Relaxed surfaces of Th4CN3 (R-3m)

Miller indices refer to the conventional cell with roughly a = 3.7 Å, c = 36.1 Å. A slab's termination, or an adsorbate's site, needn't be the most stable one. Unless it was free, the lattice is the bulk crystal's, which may come from another functional.

A (01-18) slab (4 C, 12 N and 16 Th atoms), relaxed in RPBE:
32
Lattice="3.7187 0 0 0 14.8366 0 0 0 23.6163" pbc="T T F"
Th 1.859 9.273 7.944
Th 1.859 1.835 8.006
Th 1.859 5.52 7.961
N 0 7.195 7.98
C 0 11.138 8
Th 1.859 12.957 7.959
N 0 0.115 8.066
N 0 3.661 8.071
N 1.859 5.468 10.293
N 1.859 13.018 10.313
N 1.859 1.837 10.358
C 1.859 9.228 10.367
Th 0 7.382 10.522
Th 0 11.105 10.534
Th 0 3.667 10.567
Th 0 14.816 10.551
Th 1.859 12.957 13.049
Th 1.859 1.808 13.065
Th 1.859 5.52 13.082
Th 1.859 9.243 13.094
C 0 7.397 13.249
N 0 3.606 13.304
N 0 11.156 13.323
N 0 14.787 13.258
N 1.859 12.964 15.545
N 1.859 1.673 15.551
C 1.859 5.487 15.616
N 1.859 9.429 15.636
Th 0 14.789 15.61
Th 0 3.667 15.658
Th 0 7.351 15.672
Th 0 11.105 15.655

A (01-18) slab with H added as an adsorbate (8 C, 1 H, 24 N and 32 Th atoms), relaxed in RPBE with the first 32 atoms held:
65
Lattice="7.4373 0 0 0 14.8366 0 0 0 23.6163" pbc="T T F"
Th 1.859 5.52 6.711
Th 5.578 5.52 6.711
N 0 7.195 6.73
N 3.719 7.195 6.73
Th 1.859 9.273 6.694
Th 5.578 9.273 6.694
Th 1.859 12.957 6.709
Th 5.578 12.957 6.709
N 0 0.115 6.816
N 3.719 0.115 6.816
Th 1.859 1.835 6.756
Th 5.578 1.835 6.756
N 0 3.661 6.821
N 3.719 3.661 6.821
C 0 11.138 6.75
C 3.719 11.138 6.75
N 1.859 5.468 9.043
N 5.578 5.468 9.043
N 1.859 1.837 9.108
N 5.578 1.837 9.108
C 1.859 9.228 9.117
C 5.578 9.228 9.117
N 1.859 13.018 9.063
N 5.578 13.018 9.063
Th 0 3.667 9.317
Th 3.719 3.667 9.317
Th 0 7.382 9.272
Th 3.719 7.382 9.272
Th 0 11.105 9.284
Th 3.719 11.105 9.284
Th 0 14.816 9.301
Th 3.719 14.816 9.301
Th 1.851 1.799 11.821
Th 5.587 1.799 11.821
Th 1.857 5.521 11.832
Th 5.581 5.521 11.832
Th 1.849 12.954 11.789
Th 5.589 12.954 11.789
Th 1.852 9.25 11.85
Th 5.586 9.25 11.85
C 0 7.395 12.012
C 3.719 7.395 12.007
N 0 14.793 12.033
N 3.719 14.791 12.017
N 0 3.6 12.068
N 3.719 3.601 12.062
N 3.719 11.149 12.075
N 0 11.151 12.094
N 2.038 12.972 14.193
N 5.4 12.972 14.193
N 1.818 1.666 14.307
N 5.619 1.666 14.307
Th 0 3.649 14.418
Th 3.719 3.676 14.405
C 1.869 5.485 14.373
C 5.568 5.485 14.373
Th 3.719 7.333 14.424
Th 0 7.372 14.431
N 1.815 9.446 14.388
N 5.623 9.446 14.388
Th 3.719 11.121 14.4
Th 0 14.739 14.436
Th 3.719 14.775 14.365
Th 0 11.153 14.477
H 0 12.983 16.104

A (01-18) slab with N added as an adsorbate (8 C, 25 N and 32 Th atoms), relaxed in RPBE with the first 32 atoms held:
65
Lattice="7.4373 0 0 0 14.8366 0 0 0 23.6163" pbc="T T F"
Th 1.859 5.52 6.711
Th 5.578 5.52 6.711
N 0 7.195 6.73
N 3.719 7.195 6.73
Th 1.859 9.273 6.694
Th 5.578 9.273 6.694
Th 1.859 12.957 6.709
Th 5.578 12.957 6.709
N 0 0.115 6.816
N 3.719 0.115 6.816
Th 1.859 1.835 6.756
Th 5.578 1.835 6.756
N 0 3.661 6.821
N 3.719 3.661 6.821
C 0 11.138 6.75
C 3.719 11.138 6.75
N 1.859 5.468 9.043
N 5.578 5.468 9.043
N 1.859 1.837 9.108
N 5.578 1.837 9.108
C 1.859 9.228 9.117
C 5.578 9.228 9.117
N 1.859 13.018 9.063
N 5.578 13.018 9.063
Th 0 3.667 9.317
Th 3.719 3.667 9.317
Th 0 7.382 9.272
Th 3.719 7.382 9.272
Th 0 11.105 9.284
Th 3.719 11.105 9.284
Th 0 14.816 9.301
Th 3.719 14.816 9.301
Th 1.86 1.815 11.815
Th 5.578 1.817 11.818
Th 1.86 5.515 11.839
Th 5.577 5.518 11.84
Th 1.859 9.243 11.831
Th 5.578 9.241 11.844
Th 1.859 12.952 11.801
Th 5.578 12.954 11.802
N 0.043 3.577 12.039
N 3.676 3.578 12.038
C 0.019 7.415 12.002
C 3.7 7.415 12
N 3.73 14.787 12.009
N 7.427 14.786 12.01
N 3.729 11.154 12.077
N 7.427 11.154 12.078
C 5.578 5.495 14.17
N 1.859 1.717 14.32
N 5.579 1.651 14.303
N 5.579 12.944 14.307
N 1.858 12.964 14.309
Th 3.742 3.68 14.448
Th 7.415 3.68 14.447
C 1.86 5.493 14.374
Th 0.02 7.34 14.448
Th 3.699 7.34 14.447
N 1.86 9.293 14.392
N 5.578 9.448 14.387
Th 3.724 11.096 14.397
Th 7.432 11.096 14.398
Th 0.004 14.787 14.358
Th 3.715 14.788 14.357
N 5.575 5.273 15.509

A (01-18) slab with N added as an adsorbate (8 C, 25 N and 32 Th atoms), relaxed in RPBE with the first 32 atoms held:
65
Lattice="7.4373 0 0 0 14.8366 0 0 0 23.6163" pbc="T T F"
Th 1.859 5.52 6.711
Th 5.578 5.52 6.711
N 0 7.195 6.73
N 3.719 7.195 6.73
Th 1.859 9.273 6.694
Th 5.578 9.273 6.694
Th 1.859 12.957 6.709
Th 5.578 12.957 6.709
N 0 0.115 6.816
N 3.719 0.115 6.816
Th 1.859 1.835 6.756
Th 5.578 1.835 6.756
N 0 3.661 6.821
N 3.719 3.661 6.821
C 0 11.138 6.75
C 3.719 11.138 6.75
N 1.859 5.468 9.043
N 5.578 5.468 9.043
N 1.859 1.837 9.108
N 5.578 1.837 9.108
C 1.859 9.228 9.117
C 5.578 9.228 9.117
N 1.859 13.018 9.063
N 5.578 13.018 9.063
Th 0 3.667 9.317
Th 3.719 3.667 9.317
Th 0 7.382 9.272
Th 3.719 7.382 9.272
Th 0 11.105 9.284
Th 3.719 11.105 9.284
Th 0 14.816 9.301
Th 3.719 14.816 9.301
Th 1.809 1.786 11.795
Th 5.535 1.795 11.809
Th 1.876 5.523 11.825
Th 1.907 9.269 11.81
Th 5.618 9.26 11.832
Th 1.857 12.956 11.797
Th 5.572 12.954 11.775
Th 5.589 5.526 11.913
C 0.051 7.426 11.933
N 3.659 3.574 11.957
C 3.757 7.383 12.02
N 0.001 11.161 12.037
N 3.713 14.787 11.96
N 7.398 14.784 11.993
N 7.415 3.61 12.07
N 3.755 11.152 12.053
N 5.553 1.551 14.274
N 1.605 1.768 14.302
N 1.841 12.955 14.297
N 5.579 12.952 14.301
Th 3.703 14.709 14.312
Th 3.507 3.493 14.407
Th 7.358 3.72 14.419
C 1.835 5.49 14.35
Th 3.815 7.328 14.442
Th 0.248 7.534 14.425
N 2.085 9.273 14.388
N 5.616 9.54 14.374
Th 3.751 11.096 14.403
Th 7.436 11.183 14.367
Th 7.398 14.795 14.37
C 5.135 5.055 14.622
N 6.061 6.019 14.602
